Relaxed structures: Pn-3m SiC2N4(111) on P63/mmc GaS(0001)

1 cell of SiC2N4(111) on 7 of GaS(0001), with [1-10] along [5-4-10]; the film is strained by +0.8% and +0.8% in the plane and −2.2% along its normal. The learned potential PET-MAD placed the film on the substrate, for up to three pairs of terminations. DFT then relaxed up to 6 Å on each side of the interface, with the rest of the substrate held and the rest of the film rigid, and the same atoms of each slab alone.

The strained slab of Pn-3m SiC2N4(111) alone (20 C, 40 N and 10 Si atoms), relaxed in r2SCAN+rVV10:
70
Lattice="-1.7892 9.2969 0 -7.1568 -6.198 0 0 0 28.8" pbc="T T F"
N -8.285 0.307 6.521
C -2.29 6.246 6.641
N -3.506 6.169 6.716
N -1.661 3.559 6.831
Si -4.895 5.402 7.045
N -4.473 -3.022 7.126
C -5.172 -2.019 7.143
N -5.886 -1.074 7.133
C -5.545 2.704 7.246
N -5.001 3.792 7.153
N -6.027 1.623 7.31
C -1.864 2.48 7.27
Si -6.931 0.198 7.54
N -2.102 1.3 7.735
N -7.467 0.093 9.104
Si -2.062 1.159 9.389
N -2.711 -0.328 9.931
N -0.493 1.281 10.069
N -2.993 2.392 10.129
C -6.538 -4.533 10.318
C -2.96 -1.441 10.309
C -7.441 0.113 10.31
C -3.858 3.202 10.309
N -5.435 -4.16 10.63
N -3.185 -2.581 10.628
N -4.732 3.971 10.623
Si -5.641 5.273 11.184
N -7.437 0.114 11.516
N -5.647 5.267 12.86
Si -7.43 0.109 13.192
N -5.843 0.242 13.747
N -8.349 1.406 13.746
N -0.942 4.862 13.739
C -4.749 0.632 14.068
C -1.171 3.724 14.06
C -5.652 5.278 14.061
C -2.068 8.367 14.06
N -1.154 -0.161 14.373
N -3.646 1.005 14.38
N -1.396 2.584 14.378
Si -2.063 1.141 14.935
N -5.648 5.279 15.266
N -2.069 1.135 16.61
Si -5.64 5.274 16.942
N -4.771 -2.726 17.497
N -6.309 3.829 17.489
N -4.054 5.407 17.498
C -5.647 -1.963 17.81
C -2.073 1.146 17.811
C -6.539 2.691 17.81
C -2.96 5.797 17.819
N -6.527 -1.205 18.09
N -6.764 1.542 18.087
N -1.86 6.191 18.083
Si -7.428 0.097 18.718
N -2.114 1.137 19.017
N -7.371 -0.004 20.363
Si -1.84 1.229 20.644
N -7.43 -4.419 21.016
C -6.298 -4.071 21.002
N -5.159 -3.609 21.028
Si -5.347 5.39 21.026
N -4.803 3.856 21.148
C -2.3 -1.464 21.241
C -3.835 3.104 21.225
N -4.296 6.627 21.176
N -2.111 -0.297 21.337
C -8.007 0.5 21.34
N -2.94 2.336 21.331
N -1.386 7.154 22.296
